Relaxed surfaces of CrWO4 (Cmmm)

Miller indices refer to the conventional cell with roughly a = 6.5 Å, b = 6.7 Å, c = 2.9 Å. A slab's termination, or an adsorbate's site, needn't be the most stable one. Unless it was free, the lattice is the bulk crystal's, which may come from another functional.

A (100) slab (6 Cr, 24 O and 6 W atoms), relaxed in r2SCAN:
36
Lattice="5.7554 0 0 2.864 6.7315 0 0 0 25.0407" pbc="T T F"
O 1.439 0.007 7.401
O 4.316 0.006 7.401
W 1.439 0.001 9.105
W 4.316 0.002 9.106
O 2.877 1.418 9.231
O 5.755 1.417 9.231
O 2.864 5.316 9.224
O 5.742 5.316 9.224
Cr 2.871 3.367 9.386
Cr 5.748 3.367 9.386
O 4.309 3.37 10.624
O 7.187 3.37 10.624
O 4.303 6.73 11.191
O 7.18 6.73 11.191
Cr 0 0 12.52
Cr 2.878 0 12.52
O 2.871 2.015 12.52
O 5.749 2.015 12.52
W 1.432 3.366 12.52
W 4.31 3.366 12.52
O 2.87 4.717 12.521
O 5.748 4.717 12.521
O 4.316 0.001 13.85
O 1.439 0.002 13.85
O 1.432 3.362 14.416
O 4.31 3.362 14.416
Cr 2.871 3.364 15.654
Cr 5.749 3.364 15.654
O 2.878 1.415 15.816
O 5.755 1.415 15.817
O 2.865 5.314 15.809
O 5.742 5.314 15.809
W 4.303 6.73 15.935
W 7.181 6.73 15.935
O 4.304 6.726 17.639
O 7.18 6.725 17.639

A (100) slab with F added as an adsorbate (12 Cr, 1 F, 48 O and 12 W atoms), relaxed in r2SCAN with the first 44 atoms held:
73
Lattice="-2.8914 6.7315 0 -8.6193 -6.7315 0 0 0 25.0407" pbc="T T F"
O -10.072 0.007 6.151
O -7.195 0.006 6.151
O -4.316 0.007 6.151
O -1.44 0.006 6.151
W -10.072 0.001 7.855
W -7.194 0.002 7.856
W -4.317 0.001 7.855
W -1.439 0.002 7.856
O -8.62 -5.314 7.981
O -8.633 -1.415 7.974
O -5.755 -1.415 7.974
O -2.878 -1.415 7.974
O -8.634 1.418 7.981
O -5.756 1.417 7.981
O -2.878 1.418 7.981
O -2.891 5.316 7.974
Cr -8.626 -3.364 8.136
Cr -5.749 -3.364 8.136
Cr -5.762 3.367 8.136
Cr -2.885 3.367 8.136
O -7.187 -3.362 9.374
O -4.31 -3.362 9.374
O -4.323 3.37 9.374
O -1.446 3.37 9.374
O -10.072 -0.001 9.941
O -7.194 -0.002 9.941
O -4.316 -0.001 9.941
O -1.439 -0.002 9.941
O -8.626 -4.717 11.27
W -7.187 -3.366 11.27
W -4.31 -3.366 11.27
O -8.627 -2.015 11.271
O -5.749 -2.015 11.271
O -2.871 -2.015 11.271
Cr -8.633 0 11.27
Cr -5.755 0 11.27
Cr -2.878 0 11.27
Cr 0 0 11.27
O -8.639 2.015 11.27
O -5.762 2.015 11.27
O -2.884 2.015 11.27
W -4.323 3.366 11.27
W -1.446 3.366 11.27
O -2.885 4.717 11.271
O -10.07 0.017 12.566
O -7.197 -0.015 12.567
O -4.33 -0.012 12.595
O -1.425 0.016 12.595
O -7.188 -3.369 13.154
O -7.101 3.336 13.181
O -4.323 3.36 13.198
O -1.546 3.386 13.181
Cr -5.666 -3.442 14.363
Cr -8.712 -3.292 14.365
O -8.588 -5.265 14.537
O -5.786 -1.469 14.531
O -2.861 -1.487 14.532
O -8.651 -1.318 14.508
O -8.615 1.317 14.513
O -5.794 1.357 14.521
O -2.895 1.487 14.543
Cr -5.699 3.311 14.484
Cr -2.947 3.422 14.485
O -2.852 5.374 14.512
W -7.098 -0.067 14.672
W -4.197 -0.014 14.669
W -1.563 0.013 14.666
W -10.165 0.065 14.672
F -4.324 3.369 15.825
O -10.05 0.022 16.37
O -7.215 -0.034 16.37
O -4.361 -0.049 16.36
O -1.392 0.035 16.357

A (100) slab (12 Cr, 48 O and 12 W atoms, net moment 0.1 μB), relaxed in r2SCAN with the first 44 atoms held:
72
Lattice="-2.8914 6.7315 0 -8.6193 -6.7315 0 0 0 25.0407" pbc="T T F"
O -10.072 0.007 6.151
O -7.195 0.006 6.151
O -4.316 0.007 6.151
O -1.44 0.006 6.151
W -10.072 0.001 7.855
W -7.194 0.002 7.856
W -4.317 0.001 7.855
W -1.439 0.002 7.856
O -8.62 -5.314 7.981
O -8.633 -1.415 7.974
O -5.755 -1.415 7.974
O -2.878 -1.415 7.974
O -8.634 1.418 7.981
O -5.756 1.417 7.981
O -2.878 1.418 7.981
O -2.891 5.316 7.974
Cr -8.626 -3.364 8.136
Cr -5.749 -3.364 8.136
Cr -5.762 3.367 8.136
Cr -2.885 3.367 8.136
O -7.187 -3.362 9.374
O -4.31 -3.362 9.374
O -4.323 3.37 9.374
O -1.446 3.37 9.374
O -10.072 -0.001 9.941
O -7.194 -0.002 9.941
O -4.316 -0.001 9.941
O -1.439 -0.002 9.941
O -8.626 -4.717 11.27
W -7.187 -3.366 11.27
W -4.31 -3.366 11.27
O -8.627 -2.015 11.271
O -5.749 -2.015 11.271
O -2.871 -2.015 11.271
Cr -8.633 0 11.27
Cr -5.755 0 11.27
Cr -2.878 0 11.27
Cr 0 0 11.27
O -8.639 2.015 11.27
O -5.762 2.015 11.27
O -2.884 2.015 11.27
W -4.323 3.366 11.27
W -1.446 3.366 11.27
O -2.885 4.717 11.271
O -10.071 0.016 12.589
O -7.195 -0.011 12.59
O -4.327 -0.012 12.623
O -1.427 0.018 12.622
O -7.186 -3.37 13.164
O -7.183 3.345 13.165
O -4.319 3.361 13.168
O -1.464 3.377 13.166
Cr -5.731 -3.451 14.393
Cr -8.642 -3.289 14.398
Cr -5.746 3.288 14.413
Cr -2.896 3.44 14.411
O -8.645 -1.323 14.532
O -8.616 1.318 14.541
O -2.849 5.368 14.541
O -8.585 -5.26 14.568
O -5.782 -1.479 14.561
O -2.85 -1.51 14.582
O -5.794 1.36 14.551
O -2.899 1.509 14.594
W -7.093 -0.079 14.68
W -4.184 -0.022 14.673
W -1.563 0.019 14.673
W -10.162 0.071 14.681
O -10.05 0.01 16.382
O -7.21 -0.028 16.381
O -4.363 -0.038 16.368
O -1.386 0.022 16.368
